Relaxed structures from a DFT study of atomic H adsorbed on Ir(111) precovered with 3.1 acac per nm²

They can include metastable forms and reference structures, such as a clean host or a free molecule. Learned potentials proposed many of the starting structures, and made any amorphous part.

A slab (C25H35Ir150O10), relaxed in rev-vdW-DF2 with the first 100 atoms held:
220
Lattice="13.643 0 0 -6.8215 11.8152 0 0 0 32.5" pbc="T T F"
Ir 1.364 0.788 6
Ir 4.093 0.788 6
Ir 6.821 0.788 6
Ir 9.55 0.788 6
Ir 12.279 0.788 6
Ir 0 3.151 6
Ir 2.729 3.151 6
Ir 5.457 3.151 6
Ir 8.186 3.151 6
Ir 10.914 3.151 6
Ir -1.364 5.514 6
Ir 1.364 5.514 6
Ir 4.093 5.514 6
Ir 6.822 5.514 6
Ir 9.55 5.514 6
Ir -2.729 7.877 6
Ir 0 7.877 6
Ir 2.729 7.877 6
Ir 5.457 7.877 6
Ir 8.186 7.877 6
Ir -4.093 10.24 6
Ir -1.364 10.24 6
Ir 1.364 10.24 6
Ir 4.093 10.24 6
Ir 6.822 10.24 6
Ir 0 0 8.228
Ir 2.729 0 8.228
Ir 5.457 0 8.228
Ir 8.186 0 8.228
Ir 10.914 0 8.228
Ir -1.364 2.363 8.228
Ir 1.364 2.363 8.228
Ir 4.093 2.363 8.228
Ir 6.822 2.363 8.228
Ir 9.55 2.363 8.228
Ir -2.729 4.726 8.228
Ir 0 4.726 8.228
Ir 2.729 4.726 8.228
Ir 5.457 4.726 8.228
Ir 8.186 4.726 8.228
Ir -4.093 7.089 8.228
Ir -1.364 7.089 8.228
Ir 1.364 7.089 8.228
Ir 4.093 7.089 8.228
Ir 6.821 7.089 8.228
Ir -5.457 9.452 8.228
Ir -2.729 9.452 8.228
Ir 0 9.452 8.228
Ir 2.729 9.452 8.228
Ir 5.457 9.452 8.228
Ir 0 1.575 10.456
Ir 2.729 1.575 10.456
Ir 5.457 1.575 10.456
Ir 8.186 1.575 10.456
Ir 10.914 1.575 10.456
Ir -1.364 3.938 10.456
Ir 1.364 3.938 10.456
Ir 4.093 3.938 10.456
Ir 6.822 3.938 10.456
Ir 9.55 3.938 10.456
Ir -2.729 6.301 10.456
Ir 0 6.301 10.456
Ir 2.729 6.301 10.456
Ir 5.457 6.301 10.456
Ir 8.186 6.301 10.456
Ir -4.093 8.665 10.456
Ir -1.364 8.665 10.456
Ir 1.364 8.665 10.456
Ir 4.093 8.665 10.456
Ir 6.821 8.665 10.456
Ir -5.457 11.027 10.456
Ir -2.729 11.027 10.456
Ir 0 11.027 10.456
Ir 2.729 11.027 10.456
Ir 5.457 11.027 10.456
Ir 1.364 0.788 12.684
Ir 4.093 0.788 12.684
Ir 6.821 0.788 12.684
Ir 9.55 0.788 12.684
Ir 12.279 0.788 12.684
Ir 0 3.151 12.684
Ir 2.729 3.151 12.684
Ir 5.457 3.151 12.684
Ir 8.186 3.151 12.684
Ir 10.914 3.151 12.684
Ir -1.364 5.514 12.684
Ir 1.364 5.514 12.684
Ir 4.093 5.514 12.684
Ir 6.822 5.514 12.684
Ir 9.55 5.514 12.684
Ir -2.729 7.877 12.684
Ir 0 7.877 12.684
Ir 2.729 7.877 12.684
Ir 5.457 7.877 12.684
Ir 8.186 7.877 12.684
Ir -4.093 10.24 12.684
Ir -1.364 10.24 12.684
Ir 1.364 10.24 12.684
Ir 4.093 10.24 12.684
Ir 6.822 10.24 12.684
Ir 0.008 0.009 14.902
Ir 2.723 0.005 14.931
Ir 10.912 0.016 14.894
Ir 1.361 2.353 14.906
Ir 4.076 2.358 14.899
Ir 6.819 2.381 14.893
Ir 9.557 2.373 14.908
Ir 12.272 2.364 14.929
Ir -0.016 4.719 14.893
Ir 2.728 4.747 14.896
Ir 5.463 4.736 14.905
Ir 8.181 4.73 14.936
Ir 10.909 4.712 14.909
Ir -1.368 7.106 14.892
Ir 1.37 7.1 14.905
Ir 4.085 7.093 14.933
Ir 6.815 7.078 14.906
Ir 9.532 7.082 14.899
Ir 2.725 9.44 14.905
Ir 5.441 9.448 14.894
Ir -5.458 9.469 14.892
Ir -2.721 9.461 14.906
Ir -0.007 9.457 14.934
Ir -1.371 11.804 14.906
Ir 1.346 11.806 14.898
Ir 5.465 1.602 17.047
Ir 1.377 3.965 17.047
Ir -2.719 6.326 17.048
Ir -0.02 6.279 17.046
Ir 6.834 8.691 17.045
Ir 10.923 1.544 17.115
Ir 0.014 1.567 17.131
Ir 2.755 1.589 17.13
Ir 8.165 1.551 17.051
Ir -1.331 3.947 17.117
Ir 4.074 3.919 17.061
Ir 6.834 3.905 17.108
Ir 2.725 6.277 17.126
Ir 5.469 6.298 17.137
Ir 8.209 6.319 17.134
Ir -4.108 8.642 17.058
Ir -1.351 8.627 17.114
Ir 1.38 8.66 17.138
Ir 4.127 8.676 17.119
Ir -5.449 10.996 17.106
Ir -2.715 11.022 17.138
Ir 0.023 11.044 17.132
Ir 5.438 11.007 17.053
Ir 2.739 11.053 17.052
Ir 9.567 3.934 17.151
O 6.555 3.979 19.25
O -5.735 11.023 19.249
C 0.133 1.421 19.27
O 10.667 1.65 19.293
O 2.523 1.793 19.33
C 9.786 3.903 19.32
O -1.462 4.153 19.282
C 5.616 6.201 19.274
O 2.398 6.329 19.288
O 8.005 6.537 19.311
C 1.545 8.592 19.277
O -1.618 8.683 19.291
O 3.941 8.891 19.3
C -2.571 10.905 19.281
O -0.187 11.276 19.309
C 5.58 4.746 19.547
C 9.73 2.459 19.595
C -2.597 9.454 19.57
C -6.661 11.805 19.631
H -0.747 1.907 19.703
C -2.589 4.516 19.726
H 4.748 6.699 19.72
H 0.676 9.095 19.715
C 2.791 9.289 19.665
H -3.449 11.394 19.716
C 1.37 2.061 19.76
H 8.925 4.421 19.752
C 6.87 6.764 19.802
C 1.618 7.197 19.759
C -1.328 11.508 19.787
H 8.271 0.969 20.092
H 4.266 3.176 20.171
H -3.947 7.901 20.176
H 5.541 10.369 20.272
H 3.223 11.288 20.286
H 3.622 4.834 20.431
H -2.202 6.493 20.399
H -4.573 9.566 20.413
C 8.614 1.944 20.458
H 7.775 2.647 20.486
C 4.519 4.205 20.456
C -3.684 8.927 20.459
H 0.518 3.797 20.601
C 2.726 10.391 20.683
C 6.028 11.276 20.661
C -2.585 5.548 20.818
H -0.216 7.215 20.836
H 12.088 0.202 20.929
C 1.203 2.995 20.923
H 6.055 8.358 20.949
H 4.533 1.195 20.963
C 0.817 6.869 20.984
H 1.692 10.634 20.952
C 5.38 0.499 21.051
C 6.765 7.528 21.091
H 10.06 5.714 21.239
H 0.837 5.795 21.2
H 6.301 1.046 21.272
H 2.157 3.413 21.255
H 7.735 7.913 21.42
H 9.016 1.81 21.482
H 4.926 4.199 21.488
H -3.298 8.919 21.5
H -1.889 5.229 21.611
H 3.28 10.073 21.585
H 6.606 10.994 21.561
H 0.706 2.469 21.755
H 1.225 7.428 21.845
H 6.336 6.875 21.871
H -1.674 11.632 21.888

A slab (C25H35Ir150O10), relaxed in rev-vdW-DF2 with the first 100 atoms held:
220
Lattice="13.643 0 0 -6.8215 11.8152 0 0 0 32.5" pbc="T T F"
Ir 1.364 0.788 6
Ir 4.093 0.788 6
Ir 6.821 0.788 6
Ir 9.55 0.788 6
Ir 12.279 0.788 6
Ir 0 3.151 6
Ir 2.729 3.151 6
Ir 5.457 3.151 6
Ir 8.186 3.151 6
Ir 10.914 3.151 6
Ir -1.364 5.514 6
Ir 1.364 5.514 6
Ir 4.093 5.514 6
Ir 6.822 5.514 6
Ir 9.55 5.514 6
Ir -2.729 7.877 6
Ir 0 7.877 6
Ir 2.729 7.877 6
Ir 5.457 7.877 6
Ir 8.186 7.877 6
Ir -4.093 10.24 6
Ir -1.364 10.24 6
Ir 1.364 10.24 6
Ir 4.093 10.24 6
Ir 6.822 10.24 6
Ir 0 0 8.228
Ir 2.729 0 8.228
Ir 5.457 0 8.228
Ir 8.186 0 8.228
Ir 10.914 0 8.228
Ir -1.364 2.363 8.228
Ir 1.364 2.363 8.228
Ir 4.093 2.363 8.228
Ir 6.822 2.363 8.228
Ir 9.55 2.363 8.228
Ir -2.729 4.726 8.228
Ir 0 4.726 8.228
Ir 2.729 4.726 8.228
Ir 5.457 4.726 8.228
Ir 8.186 4.726 8.228
Ir -4.093 7.089 8.228
Ir -1.364 7.089 8.228
Ir 1.364 7.089 8.228
Ir 4.093 7.089 8.228
Ir 6.821 7.089 8.228
Ir -5.457 9.452 8.228
Ir -2.729 9.452 8.228
Ir 0 9.452 8.228
Ir 2.729 9.452 8.228
Ir 5.457 9.452 8.228
Ir 0 1.575 10.456
Ir 2.729 1.575 10.456
Ir 5.457 1.575 10.456
Ir 8.186 1.575 10.456
Ir 10.914 1.575 10.456
Ir -1.364 3.938 10.456
Ir 1.364 3.938 10.456
Ir 4.093 3.938 10.456
Ir 6.822 3.938 10.456
Ir 9.55 3.938 10.456
Ir -2.729 6.301 10.456
Ir 0 6.301 10.456
Ir 2.729 6.301 10.456
Ir 5.457 6.301 10.456
Ir 8.186 6.301 10.456
Ir -4.093 8.665 10.456
Ir -1.364 8.665 10.456
Ir 1.364 8.665 10.456
Ir 4.093 8.665 10.456
Ir 6.821 8.665 10.456
Ir -5.457 11.027 10.456
Ir -2.729 11.027 10.456
Ir 0 11.027 10.456
Ir 2.729 11.027 10.456
Ir 5.457 11.027 10.456
Ir 1.364 0.788 12.684
Ir 4.093 0.788 12.684
Ir 6.821 0.788 12.684
Ir 9.55 0.788 12.684
Ir 12.279 0.788 12.684
Ir 0 3.151 12.684
Ir 2.729 3.151 12.684
Ir 5.457 3.151 12.684
Ir 8.186 3.151 12.684
Ir 10.914 3.151 12.684
Ir -1.364 5.514 12.684
Ir 1.364 5.514 12.684
Ir 4.093 5.514 12.684
Ir 6.822 5.514 12.684
Ir 9.55 5.514 12.684
Ir -2.729 7.877 12.684
Ir 0 7.877 12.684
Ir 2.729 7.877 12.684
Ir 5.457 7.877 12.684
Ir 8.186 7.877 12.684
Ir -4.093 10.24 12.684
Ir -1.364 10.24 12.684
Ir 1.364 10.24 12.684
Ir 4.093 10.24 12.684
Ir 6.822 10.24 12.684
Ir 5.46 0.019 14.896
Ir 8.196 0.01 14.903
Ir 10.903 0.007 14.924
Ir 1.343 2.354 14.882
Ir 4.096 2.372 14.905
Ir 6.817 2.374 14.928
Ir 9.551 2.357 14.907
Ir 12.274 2.354 14.905
Ir -2.72 4.744 14.914
Ir 0.008 4.739 14.893
Ir 2.729 4.727 14.909
Ir 5.454 4.723 14.906
Ir 8.178 4.726 14.892
Ir -4.084 7.103 14.91
Ir -1.362 7.089 14.931
Ir 1.36 7.088 14.896
Ir 4.068 7.088 14.926
Ir 6.818 7.124 14.914
Ir -2.732 9.442 14.905
Ir -0.015 9.444 14.9
Ir 5.43 9.44 14.94
Ir 2.722 9.466 14.922
Ir 8.175 9.463 14.947
Ir -4.113 11.807 14.886
Ir 6.809 11.809 14.9
Ir 2.726 1.574 17.033
Ir 8.176 6.283 17.049
Ir -0.02 11.016 17.041
Ir -2.708 11.056 17.041
Ir 5.461 1.546 17.13
Ir 8.192 1.58 17.136
Ir 10.94 1.603 17.097
Ir -1.328 3.927 17.072
Ir 1.345 3.883 17.054
Ir 6.859 3.955 17.114
Ir 9.559 3.974 17.055
Ir 2.745 6.216 17.09
Ir -2.696 6.266 17.142
Ir 5.48 6.318 17.053
Ir -4.087 8.649 17.141
Ir 4.054 8.63 17.135
Ir -1.352 8.663 17.102
Ir 1.344 8.679 17.099
Ir 6.811 8.657 17.148
Ir 2.726 11.038 17.113
Ir 5.45 11.024 17.09
Ir -5.388 11.054 17.101
Ir 0.01 1.533 17.233
Ir 4.102 3.913 17.151
Ir 0.053 6.295 17.207
C 0.128 0.467 19.15
O 2.247 6.019 19.061
C 1.028 6.681 19.137
C 1.33 8.209 19.131
C 5.782 11.248 19.136
O -5.503 11.568 19.089
O 10.77 1.805 19.236
C 8.375 1.544 19.296
O 5.221 1.592 19.291
C 4.239 3.788 19.299
O 6.622 4.206 19.292
O -3.015 6.312 19.293
C -3.943 8.537 19.296
O 3.735 8.597 19.255
O -1.557 8.89 19.259
O 6.649 8.973 19.266
O 2.438 11.115 19.282
C 5.44 4.625 19.535
C 9.637 2.244 19.603
H 0.517 8.735 19.648
C -2.718 9.312 19.566
H 4.895 11.668 19.634
C 8.407 0.135 19.707
H 7.522 2.073 19.729
H 3.35 4.262 19.733
H -4.81 9.035 19.737
C 4.451 2.432 19.822
C -3.827 7.149 19.767
C 2.622 8.478 19.819
C 6.196 10 19.826
H 6.01 6.647 20.047
H 0.917 2.225 20.123
H -0.005 5.076 20.134
H 4.256 6.285 20.209
H -2.048 11.253 20.172
C 0.125 1.48 20.284
H -0.84 2 20.329
C 5.27 5.888 20.333
C 0.18 6.151 20.278
H -0.783 6.673 20.323
H -3.822 10.992 20.323
H 10.432 4.076 20.378
C -2.831 10.53 20.43
C 9.611 3.376 20.583
H 8.644 3.893 20.551
H 8.149 6.101 20.555
H 0.224 10.534 20.588
C 0.675 11.509 20.82
H 2.864 1.491 20.865
C 8.978 6.721 20.939
H 6.707 0.431 21.002
C 3.783 2.049 21.112
H 0.711 6.287 21.241
H 0.306 0.971 21.252
C 2.635 8.497 21.324
C 6.167 9.969 21.329
H 5.42 5.629 21.402
H 8.556 7.577 21.479
H -2.694 10.214 21.484
H 9.746 2.954 21.599
H 9.574 6.093 21.616
H 4.428 1.38 21.698
H 3.501 2.929 21.704
H 2.771 7.457 21.671
H 1.683 8.858 21.73
H 6.116 8.937 21.7
H 3.471 9.098 21.701
H 7.105 10.428 21.691
H 5.337 10.569 21.725
H 1.278 11.399 21.739

A slab (C25H35Ir150O10), relaxed in rev-vdW-DF2 with the first 100 atoms held:
220
Lattice="13.643 0 0 -6.8215 11.8152 0 0 0 32.5" pbc="T T F"
Ir 1.364 0.788 6
Ir 4.093 0.788 6
Ir 6.821 0.788 6
Ir 9.55 0.788 6
Ir 12.279 0.788 6
Ir 0 3.151 6
Ir 2.729 3.151 6
Ir 5.457 3.151 6
Ir 8.186 3.151 6
Ir 10.914 3.151 6
Ir -1.364 5.514 6
Ir 1.364 5.514 6
Ir 4.093 5.514 6
Ir 6.822 5.514 6
Ir 9.55 5.514 6
Ir -2.729 7.877 6
Ir 0 7.877 6
Ir 2.729 7.877 6
Ir 5.457 7.877 6
Ir 8.186 7.877 6
Ir -4.093 10.24 6
Ir -1.364 10.24 6
Ir 1.364 10.24 6
Ir 4.093 10.24 6
Ir 6.822 10.24 6
Ir 0 0 8.228
Ir 2.729 0 8.228
Ir 5.457 0 8.228
Ir 8.186 0 8.228
Ir 10.914 0 8.228
Ir -1.364 2.363 8.228
Ir 1.364 2.363 8.228
Ir 4.093 2.363 8.228
Ir 6.822 2.363 8.228
Ir 9.55 2.363 8.228
Ir -2.729 4.726 8.228
Ir 0 4.726 8.228
Ir 2.729 4.726 8.228
Ir 5.457 4.726 8.228
Ir 8.186 4.726 8.228
Ir -4.093 7.089 8.228
Ir -1.364 7.089 8.228
Ir 1.364 7.089 8.228
Ir 4.093 7.089 8.228
Ir 6.821 7.089 8.228
Ir -5.457 9.452 8.228
Ir -2.729 9.452 8.228
Ir 0 9.452 8.228
Ir 2.729 9.452 8.228
Ir 5.457 9.452 8.228
Ir 0 1.575 10.456
Ir 2.729 1.575 10.456
Ir 5.457 1.575 10.456
Ir 8.186 1.575 10.456
Ir 10.914 1.575 10.456
Ir -1.364 3.938 10.456
Ir 1.364 3.938 10.456
Ir 4.093 3.938 10.456
Ir 6.822 3.938 10.456
Ir 9.55 3.938 10.456
Ir -2.729 6.301 10.456
Ir 0 6.301 10.456
Ir 2.729 6.301 10.456
Ir 5.457 6.301 10.456
Ir 8.186 6.301 10.456
Ir -4.093 8.665 10.456
Ir -1.364 8.665 10.456
Ir 1.364 8.665 10.456
Ir 4.093 8.665 10.456
Ir 6.821 8.665 10.456
Ir -5.457 11.027 10.456
Ir -2.729 11.027 10.456
Ir 0 11.027 10.456
Ir 2.729 11.027 10.456
Ir 5.457 11.027 10.456
Ir 1.364 0.788 12.684
Ir 4.093 0.788 12.684
Ir 6.821 0.788 12.684
Ir 9.55 0.788 12.684
Ir 12.279 0.788 12.684
Ir 0 3.151 12.684
Ir 2.729 3.151 12.684
Ir 5.457 3.151 12.684
Ir 8.186 3.151 12.684
Ir 10.914 3.151 12.684
Ir -1.364 5.514 12.684
Ir 1.364 5.514 12.684
Ir 4.093 5.514 12.684
Ir 6.822 5.514 12.684
Ir 9.55 5.514 12.684
Ir -2.729 7.877 12.684
Ir 0 7.877 12.684
Ir 2.729 7.877 12.684
Ir 5.457 7.877 12.684
Ir 8.186 7.877 12.684
Ir -4.093 10.24 12.684
Ir -1.364 10.24 12.684
Ir 1.364 10.24 12.684
Ir 4.093 10.24 12.684
Ir 6.822 10.24 12.684
Ir 0.007 0.011 14.906
Ir 2.724 0.005 14.93
Ir 10.912 0.018 14.893
Ir 1.359 2.352 14.907
Ir 4.076 2.358 14.895
Ir 6.819 2.381 14.893
Ir 9.557 2.374 14.907
Ir 12.272 2.367 14.931
Ir -0.017 4.719 14.895
Ir 2.727 4.744 14.894
Ir 5.465 4.735 14.904
Ir 8.179 4.731 14.934
Ir 10.909 4.714 14.907
Ir -1.367 7.107 14.893
Ir 1.372 7.099 14.907
Ir 4.087 7.092 14.931
Ir 6.816 7.079 14.906
Ir 9.532 7.081 14.897
Ir 2.725 9.44 14.908
Ir 5.441 9.446 14.894
Ir -5.459 9.471 14.893
Ir -2.722 9.461 14.907
Ir -0.006 9.455 14.932
Ir -1.369 11.803 14.907
Ir 1.348 11.808 14.895
Ir 5.467 1.603 17.047
Ir 8.166 1.552 17.05
Ir 1.375 3.968 17.048
Ir -2.72 6.329 17.049
Ir -0.021 6.279 17.05
Ir 6.832 8.693 17.047
Ir 5.436 11.005 17.049
Ir 2.74 11.056 17.05
Ir 10.92 1.546 17.118
Ir 0.011 1.57 17.139
Ir 2.756 1.587 17.121
Ir 4.074 3.918 17.054
Ir 6.829 3.904 17.116
Ir 9.563 3.933 17.142
Ir -1.337 3.95 17.122
Ir 2.735 6.272 17.118
Ir 5.472 6.294 17.136
Ir 8.21 6.316 17.131
Ir -4.114 8.641 17.052
Ir -1.354 8.633 17.116
Ir 1.379 8.659 17.14
Ir 4.125 8.674 17.12
Ir -5.45 11.001 17.111
Ir -2.716 11.022 17.14
Ir 0.029 11.039 17.122
C 0.159 1.456 19.305
O 10.65 1.614 19.296
O 2.551 1.784 19.3
C 9.727 3.847 19.304
O 6.528 3.948 19.28
O -1.525 4.162 19.295
C 5.614 6.185 19.272
O 2.457 6.342 19.291
O 8.005 6.539 19.309
C 1.552 8.581 19.305
O -1.616 8.716 19.289
O 3.948 8.869 19.304
C -2.543 10.947 19.306
O -5.715 11.055 19.263
O -0.153 11.251 19.298
C 5.602 4.748 19.629
C -2.564 9.506 19.599
C 0.197 0.03 19.658
H -0.719 1.948 19.731
C 1.399 2.152 19.679
C 9.74 2.419 19.663
H 8.854 4.347 19.731
C 10.973 4.52 19.7
H 4.747 6.69 19.71
C 1.555 7.155 19.662
H 0.681 9.091 19.724
C 2.801 9.254 19.686
H -3.419 11.45 19.724
C -1.298 11.607 19.706
C 6.866 6.78 19.784
H -3.981 7.992 20.14
H 8.231 1.02 20.237
H 1.788 4.17 20.248
H 0.036 5.767 20.238
H 5.539 10.427 20.24
H 5.899 1.791 20.338
H 4.128 3.328 20.256
H 3.221 11.261 20.277
H -2.269 6.511 20.355
C -3.654 8.98 20.487
H -4.507 9.666 20.514
C 8.725 1.913 20.647
C 4.594 4.253 20.624
C 0.539 6.655 20.649
C 1.324 3.271 20.679
C 2.744 10.362 20.699
C 6.046 11.307 20.665
C 5.468 0.867 20.754
H 3.822 5.004 20.819
C -2.725 5.591 20.753
H 7.975 2.675 20.883
H -0.203 7.423 20.889
H 6.005 8.391 20.867
H 12.123 0.24 20.958
H 0.291 3.494 20.965
C 6.745 7.595 21.039
H 1.715 10.595 20.99
H 4.442 1.06 21.088
H 9.891 5.798 21.073
H 7.703 8.027 21.343
H -3.237 8.873 21.508
H 6.092 0.566 21.612
H 9.252 1.612 21.57
H 1.909 2.988 21.571
H 5.122 4.013 21.566
H -2.121 5.27 21.619
H 1.068 6.346 21.569
H 3.326 10.061 21.587
H 6.612 10.975 21.554
H 6.345 6.961 21.85

A slab (C25H35Ir150O10), relaxed in rev-vdW-DF2 with the first 100 atoms held:
220
Lattice="13.643 0 0 -6.8215 11.8152 0 0 0 32.5" pbc="T T F"
Ir 1.364 0.788 6
Ir 4.093 0.788 6
Ir 6.821 0.788 6
Ir 9.55 0.788 6
Ir 12.279 0.788 6
Ir 0 3.151 6
Ir 2.729 3.151 6
Ir 5.457 3.151 6
Ir 8.186 3.151 6
Ir 10.914 3.151 6
Ir -1.364 5.514 6
Ir 1.364 5.514 6
Ir 4.093 5.514 6
Ir 6.822 5.514 6
Ir 9.55 5.514 6
Ir -2.729 7.877 6
Ir 0 7.877 6
Ir 2.729 7.877 6
Ir 5.457 7.877 6
Ir 8.186 7.877 6
Ir -4.093 10.24 6
Ir -1.364 10.24 6
Ir 1.364 10.24 6
Ir 4.093 10.24 6
Ir 6.822 10.24 6
Ir 0 0 8.228
Ir 2.729 0 8.228
Ir 5.457 0 8.228
Ir 8.186 0 8.228
Ir 10.914 0 8.228
Ir -1.364 2.363 8.228
Ir 1.364 2.363 8.228
Ir 4.093 2.363 8.228
Ir 6.822 2.363 8.228
Ir 9.55 2.363 8.228
Ir -2.729 4.726 8.228
Ir 0 4.726 8.228
Ir 2.729 4.726 8.228
Ir 5.457 4.726 8.228
Ir 8.186 4.726 8.228
Ir -4.093 7.089 8.228
Ir -1.364 7.089 8.228
Ir 1.364 7.089 8.228
Ir 4.093 7.089 8.228
Ir 6.821 7.089 8.228
Ir -5.457 9.452 8.228
Ir -2.729 9.452 8.228
Ir 0 9.452 8.228
Ir 2.729 9.452 8.228
Ir 5.457 9.452 8.228
Ir 0 1.575 10.456
Ir 2.729 1.575 10.456
Ir 5.457 1.575 10.456
Ir 8.186 1.575 10.456
Ir 10.914 1.575 10.456
Ir -1.364 3.938 10.456
Ir 1.364 3.938 10.456
Ir 4.093 3.938 10.456
Ir 6.822 3.938 10.456
Ir 9.55 3.938 10.456
Ir -2.729 6.301 10.456
Ir 0 6.301 10.456
Ir 2.729 6.301 10.456
Ir 5.457 6.301 10.456
Ir 8.186 6.301 10.456
Ir -4.093 8.665 10.456
Ir -1.364 8.665 10.456
Ir 1.364 8.665 10.456
Ir 4.093 8.665 10.456
Ir 6.821 8.665 10.456
Ir -5.457 11.027 10.456
Ir -2.729 11.027 10.456
Ir 0 11.027 10.456
Ir 2.729 11.027 10.456
Ir 5.457 11.027 10.456
Ir 1.364 0.788 12.684
Ir 4.093 0.788 12.684
Ir 6.821 0.788 12.684
Ir 9.55 0.788 12.684
Ir 12.279 0.788 12.684
Ir 0 3.151 12.684
Ir 2.729 3.151 12.684
Ir 5.457 3.151 12.684
Ir 8.186 3.151 12.684
Ir 10.914 3.151 12.684
Ir -1.364 5.514 12.684
Ir 1.364 5.514 12.684
Ir 4.093 5.514 12.684
Ir 6.822 5.514 12.684
Ir 9.55 5.514 12.684
Ir -2.729 7.877 12.684
Ir 0 7.877 12.684
Ir 2.729 7.877 12.684
Ir 5.457 7.877 12.684
Ir 8.186 7.877 12.684
Ir -4.093 10.24 12.684
Ir -1.364 10.24 12.684
Ir 1.364 10.24 12.684
Ir 4.093 10.24 12.684
Ir 6.822 10.24 12.684
Ir 5.46 0.019 14.896
Ir 8.196 0.01 14.902
Ir 10.904 0.007 14.925
Ir 1.343 2.354 14.883
Ir 4.096 2.372 14.905
Ir 6.817 2.374 14.928
Ir 9.551 2.358 14.907
Ir 12.274 2.355 14.904
Ir -2.719 4.744 14.914
Ir 0.008 4.739 14.894
Ir 2.729 4.727 14.909
Ir 5.454 4.724 14.905
Ir 8.177 4.726 14.892
Ir -4.084 7.103 14.91
Ir -1.362 7.089 14.932
Ir 1.36 7.088 14.896
Ir 4.069 7.088 14.927
Ir 6.818 7.124 14.914
Ir -2.732 9.442 14.904
Ir -0.014 9.445 14.899
Ir 5.431 9.44 14.94
Ir 2.722 9.466 14.922
Ir 8.175 9.463 14.948
Ir -4.113 11.807 14.886
Ir 6.809 11.809 14.9
Ir 2.726 1.574 17.033
Ir 8.177 6.283 17.049
Ir -0.02 11.016 17.04
Ir -2.709 11.055 17.042
Ir 5.46 1.546 17.131
Ir 8.192 1.58 17.135
Ir 10.941 1.603 17.097
Ir -1.327 3.928 17.071
Ir 1.345 3.883 17.054
Ir 4.102 3.913 17.15
Ir 6.859 3.954 17.112
Ir 9.56 3.973 17.056
Ir 2.745 6.216 17.09
Ir -2.697 6.266 17.143
Ir 5.48 6.318 17.053
Ir -4.086 8.648 17.144
Ir 4.055 8.63 17.135
Ir -1.35 8.664 17.101
Ir 1.345 8.68 17.099
Ir 6.811 8.657 17.148
Ir 2.725 11.038 17.114
Ir 5.45 11.024 17.09
Ir -5.388 11.054 17.101
Ir 0.009 1.533 17.233
Ir 0.054 6.295 17.208
O 2.249 6.022 19.061
C 1.03 6.684 19.137
C 1.332 8.211 19.131
C 5.782 11.247 19.136
O -5.504 11.569 19.089
C 0.127 0.468 19.15
O 10.767 1.802 19.238
C 8.372 1.545 19.296
O 5.219 1.596 19.292
C 4.243 3.796 19.298
O 6.627 4.202 19.284
O -3.005 6.313 19.291
C -3.937 8.538 19.289
O 3.737 8.598 19.255
O -1.554 8.91 19.256
O 6.653 8.973 19.265
O 2.436 11.118 19.284
C 5.448 4.628 19.53
C 9.632 2.255 19.586
H 0.519 8.738 19.648
C -2.718 9.328 19.56
H 4.895 11.666 19.635
C 8.408 0.138 19.711
H 7.519 2.075 19.727
H 3.356 4.274 19.732
H -4.806 9.025 19.74
C 4.451 2.44 19.823
C -3.781 7.164 19.795
C 2.623 8.48 19.819
C 6.2 9.999 19.826
H 6.039 6.641 20.047
H 0.914 2.227 20.122
H -0.009 5.081 20.135
H 4.281 6.3 20.207
H -2.052 11.264 20.184
C 0.123 1.481 20.284
H -0.843 2 20.328
C 5.289 5.89 20.332
C 0.184 6.154 20.281
H -0.776 6.683 20.331
H -3.827 11.004 20.318
H 8.658 3.972 20.426
H 10.46 4.073 20.357
C -2.838 10.541 20.43
C 9.599 3.416 20.532
H 0.23 10.538 20.6
H 8.159 6.322 20.733
C 0.68 11.514 20.829
H 2.862 1.504 20.868
H 6.713 0.435 21.012
C 9.113 6.783 21.041
C 3.783 2.061 21.114
H 0.721 6.285 21.242
H 0.306 0.973 21.252
C 2.637 8.498 21.324
C 6.176 9.969 21.33
H 5.435 5.627 21.4
H -2.711 10.218 21.484
H 9.65 3.02 21.566
H 9.677 6.039 21.617
H 4.427 1.392 21.701
H 3.503 2.943 21.703
H 2.779 7.46 21.67
H 8.882 7.661 21.66
H 1.684 8.855 21.731
H 6.138 8.936 21.701
H 3.47 9.104 21.701
H 7.109 10.44 21.688
H 5.339 10.559 21.727
H 1.287 11.406 21.746
